Relaxed structures: Cmc21 Mg2PN3(100) on P63mc BeO(0001)A

2 cells of Mg2PN3(100) on 8 of BeO(0001)A, with [010] along [11-20]; the film is strained by −0.6% and −4.6% in the plane and +2.2% along its normal. The learned potential PET-MAD placed the film on the substrate, for up to three pairs of terminations. DFT then relaxed up to 6 Å on each side of the interface, with the rest of the substrate held and the rest of the film rigid, and the same atoms of each slab alone.

The strained slab of Cmc21 Mg2PN3(100) alone (32 Mg, 48 N and 16 P atoms), relaxed in r2SCAN+rVV10:
96
Lattice="5.3774 0 0 0 9.3139 0 0 0 32" pbc="T T F"
Mg 3.036 1.825 7.004
Mg 4.885 4.153 7.006
Mg 3.036 6.479 7.005
Mg 4.884 8.808 7.006
N 5.031 1.576 7.128
N 2.889 3.907 7.128
N 5.032 6.234 7.129
N 2.888 8.561 7.128
P 0.378 1.9 8.539
P 2.165 4.229 8.539
P 0.378 6.557 8.54
P 2.165 8.886 8.539
N 1.903 1.233 8.566
N 0.64 3.561 8.568
N 1.903 5.89 8.568
N 0.641 8.218 8.569
N 5.03 1.552 9.945
N 2.892 3.881 9.944
N 5.029 6.208 9.945
N 2.893 8.54 9.944
Mg 3.025 1.782 10.201
Mg 4.896 4.109 10.204
Mg 3.025 6.441 10.202
Mg 4.897 8.767 10.204
Mg 0.337 1.782 11.885
Mg 2.204 4.112 11.883
Mg 0.337 6.438 11.885
Mg 2.204 8.769 11.883
N 2.338 1.558 12.132
N 0.205 3.871 12.136
N 2.338 6.215 12.132
N 0.205 8.528 12.136
N 4.591 1.227 13.522
P 3.072 1.9 13.523
N 3.32 3.564 13.523
P 4.841 4.227 13.521
N 4.591 5.884 13.522
P 3.072 6.557 13.523
N 3.32 8.22 13.523
P 4.841 8.884 13.521
N 2.336 1.559 14.913
N 0.206 3.869 14.906
N 2.336 6.216 14.913
N 0.206 8.526 14.906
Mg 0.337 1.788 15.154
Mg 2.204 4.112 15.16
Mg 0.337 6.444 15.154
Mg 2.204 8.769 15.16
Mg 3.026 1.788 16.847
Mg 4.894 4.11 16.841
Mg 3.026 6.445 16.847
Mg 4.894 8.767 16.841
N 5.027 1.558 17.09
N 2.894 3.871 17.094
N 5.027 6.215 17.09
N 2.894 8.528 17.094
N 1.903 1.227 18.48
P 0.384 1.9 18.481
N 0.631 3.564 18.48
P 2.152 4.227 18.479
N 1.903 5.884 18.48
P 0.384 6.557 18.481
N 0.631 8.22 18.48
P 2.152 8.884 18.479
N 5.025 1.559 19.871
N 2.895 3.869 19.864
N 5.025 6.216 19.871
N 2.895 8.526 19.864
Mg 3.026 1.788 20.112
Mg 4.892 4.112 20.118
Mg 3.026 6.444 20.112
Mg 4.892 8.769 20.118
Mg 0.335 1.784 21.799
Mg 2.213 4.111 21.795
Mg 0.335 6.441 21.799
Mg 2.213 8.768 21.795
N 2.338 1.553 22.045
N 0.21 3.883 22.048
N 2.338 6.21 22.045
N 0.21 8.54 22.048
N 4.587 1.232 23.429
N 3.335 3.56 23.428
N 4.587 5.889 23.429
N 3.335 8.217 23.428
P 3.06 1.899 23.453
P 4.861 4.228 23.454
P 3.06 6.556 23.453
P 4.861 8.885 23.454
N 2.335 1.576 24.857
N 0.206 3.905 24.86
N 2.335 6.233 24.857
N 0.206 8.562 24.86
Mg 0.347 1.824 24.992
Mg 2.195 4.154 24.989
Mg 0.347 6.481 24.992
Mg 2.195 8.811 24.989

The interface (72 Be, 32 Mg, 48 N, 72 O and 16 P atoms), relaxed in r2SCAN+rVV10:
240
Lattice="5.3774 0 0 0 9.3139 0 0 0 53.76" pbc="T T F"
O 1.344 0.777 7.239
O 2.69 3.108 7.239
O 5.375 3.108 7.239
O 4.032 5.434 7.239
O 0.001 7.765 7.239
O 2.686 7.765 7.239
Be 4.032 3.884 7.643
Be 1.343 8.541 7.643
Be 0.241 1.694 7.759
Be 2.448 1.693 7.757
Be 1.343 3.609 7.755
Be 2.929 6.351 7.759
Be 5.137 6.35 7.757
Be 4.032 8.266 7.755
O 2.703 1.545 9.335
O 5.363 1.545 9.336
O 1.344 3.898 9.334
O 0.014 6.202 9.335
O 2.674 6.202 9.336
O 4.033 8.555 9.334
O 4.032 3.882 9.385
O 1.344 8.539 9.385
Be 1.344 0.745 9.893
Be 4.033 0.777 9.89
Be 2.716 3.122 9.893
Be 5.35 3.122 9.892
Be 1.345 5.434 9.89
Be 4.033 5.402 9.893
Be 0.028 7.779 9.893
Be 2.661 7.779 9.892
O 1.344 0.776 11.527
O 4.033 0.776 11.527
O 0 3.105 11.527
O 2.689 3.105 11.527
O 1.344 5.433 11.527
O 4.033 5.433 11.527
O 0 7.762 11.527
O 2.689 7.762 11.527
Be 0 1.552 12.06
Be 2.689 1.552 12.06
Be 1.344 3.881 12.06
Be 4.033 3.881 12.06
Be 0 6.209 12.06
Be 2.689 6.209 12.06
Be 1.344 8.538 12.06
Be 4.033 8.538 12.06
O 0 1.552 13.711
O 2.689 1.552 13.711
O 1.344 3.881 13.711
O 4.033 3.881 13.711
O 0 6.209 13.711
O 2.689 6.209 13.711
O 1.344 8.538 13.711
O 4.033 8.538 13.711
Be 1.344 0.776 14.244
Be 4.033 0.776 14.244
Be 0 3.105 14.244
Be 2.689 3.105 14.244
Be 1.344 5.433 14.244
Be 4.033 5.433 14.244
Be 0 7.762 14.244
Be 2.689 7.762 14.244
O 1.344 0.776 15.894
O 4.033 0.776 15.894
O 0 3.105 15.894
O 2.689 3.105 15.894
O 1.344 5.433 15.894
O 4.033 5.433 15.894
O 0 7.762 15.894
O 2.689 7.762 15.894
Be 0 1.552 16.427
Be 2.689 1.552 16.427
Be 1.344 3.881 16.427
Be 4.033 3.881 16.427
Be 0 6.209 16.427
Be 2.689 6.209 16.427
Be 1.344 8.538 16.427
Be 4.033 8.538 16.427
O 0 1.552 18.077
O 2.689 1.552 18.077
O 1.344 3.881 18.077
O 4.033 3.881 18.077
O 0 6.209 18.077
O 2.689 6.209 18.077
O 1.344 8.538 18.077
O 4.033 8.538 18.077
Be 1.344 0.776 18.61
Be 4.033 0.776 18.61
Be 0 3.105 18.61
Be 2.689 3.105 18.61
Be 1.344 5.433 18.61
Be 4.033 5.433 18.61
Be 0 7.762 18.61
Be 2.689 7.762 18.61
O 1.344 0.776 20.26
O 4.033 0.776 20.26
O 0 3.105 20.26
O 2.689 3.105 20.26
O 1.344 5.433 20.26
O 4.033 5.433 20.26
O 0 7.762 20.26
O 2.689 7.762 20.26
Be 0 1.552 20.793
Be 2.689 1.552 20.793
Be 1.344 3.881 20.793
Be 4.033 3.881 20.793
Be 0 6.209 20.793
Be 2.689 6.209 20.793
Be 1.344 8.538 20.793
Be 4.033 8.538 20.793
O 1.341 3.913 22.446
O 4.029 3.863 22.412
O 4.029 8.52 22.412
O 1.341 8.57 22.446
O 2.683 1.539 22.459
O 5.376 1.539 22.46
O 2.683 6.196 22.459
O 5.376 6.197 22.46
Be 2.689 3.099 22.944
Be 5.37 3.101 22.942
Be 2.689 7.756 22.944
Be 5.37 7.758 22.942
Be 4.028 0.725 23.026
Be 1.341 0.822 23.014
Be 4.027 5.382 23.026
Be 1.341 5.479 23.014
O 0.048 3.124 24.544
O 2.629 3.119 24.547
O 0.048 7.78 24.544
O 2.628 7.776 24.547
O 4.024 0.638 24.647
O 4.024 5.295 24.647
O 1.334 0.825 24.915
Be 1.34 3.923 24.867
O 1.334 5.482 24.915
Be 1.34 8.58 24.867
Be 4.023 3.648 25.224
Be 4.022 8.304 25.224
Be 2.885 1.646 25.311
Be 5.171 1.649 25.284
Be 2.885 6.303 25.311
Be 5.17 6.305 25.284
O 4.03 2.365 26.275
O 4.03 7.022 26.275
Mg 4.31 2.246 28.213
Mg 4.31 6.903 28.213
N 4.195 0.158 28.448
N 0.97 2.463 28.439
Mg 0.792 4.551 28.395
N 4.195 4.815 28.448
N 0.97 7.121 28.439
Mg 0.792 9.209 28.395
N 1.967 0.49 29.904
P 1.713 2.148 29.852
N 3.231 2.814 29.867
P 3.492 4.474 29.85
N 1.967 5.146 29.904
P 1.713 6.806 29.852
N 3.231 7.471 29.867
P 3.492 9.131 29.85
N 4.222 0.157 31.259
N 0.981 2.502 31.255
N 4.222 4.814 31.259
N 0.981 7.159 31.255
Mg 4.353 2.263 31.499
Mg 0.845 4.594 31.529
Mg 4.353 6.92 31.499
Mg 0.845 9.25 31.529
Mg 1.668 2.266 33.197
Mg 3.536 4.591 33.197
Mg 1.668 6.923 33.197
Mg 3.536 9.248 33.197
N 3.671 2.488 33.446
N 3.671 7.145 33.446
N 1.538 0.175 33.45
N 1.538 4.832 33.45
N 4.652 0.482 34.837
P 4.405 2.146 34.837
N 0.546 2.819 34.837
P 0.796 4.476 34.836
N 4.652 5.139 34.837
P 4.405 6.803 34.837
N 0.546 7.476 34.837
P 0.796 9.133 34.836
N 1.538 0.177 36.221
N 3.668 2.487 36.227
N 1.538 4.834 36.221
N 3.668 7.144 36.227
Mg 1.669 2.259 36.469
Mg 3.536 4.591 36.474
Mg 1.669 6.915 36.469
Mg 3.536 9.248 36.474
Mg 4.358 2.258 38.162
Mg 0.849 4.593 38.156
Mg 4.358 6.915 38.162
Mg 0.849 9.25 38.156
N 4.226 0.175 38.408
N 0.982 2.488 38.404
N 4.226 4.832 38.408
N 0.982 7.145 38.404
N 1.963 0.482 39.795
P 1.716 2.146 39.795
N 3.235 2.819 39.794
P 3.484 4.476 39.794
N 1.963 5.139 39.795
P 1.716 6.803 39.795
N 3.235 7.476 39.794
P 3.484 9.133 39.794
N 4.227 0.177 41.179
N 0.98 2.487 41.185
N 4.227 4.834 41.179
N 0.98 7.144 41.185
Mg 4.358 2.259 41.427
Mg 0.847 4.591 41.432
Mg 4.358 6.915 41.427
Mg 0.847 9.248 41.432
Mg 1.668 2.262 43.113
Mg 3.545 4.592 43.11
Mg 1.668 6.919 43.113
Mg 3.545 9.249 43.11
N 1.542 0.163 43.362
N 3.67 2.493 43.359
N 1.542 4.82 43.362
N 3.67 7.15 43.359
N 4.667 0.486 44.743
N 0.542 2.814 44.744
N 4.667 5.143 44.743
N 0.542 7.471 44.744
P 4.392 2.147 44.768
P 0.816 4.475 44.769
P 4.392 6.804 44.768
P 0.816 9.132 44.769
N 1.538 0.141 46.175
N 3.667 2.47 46.172
N 1.538 4.798 46.175
N 3.667 7.127 46.172
Mg 1.679 2.222 46.307
Mg 3.527 4.549 46.304
Mg 1.679 6.879 46.307
Mg 3.527 9.206 46.304
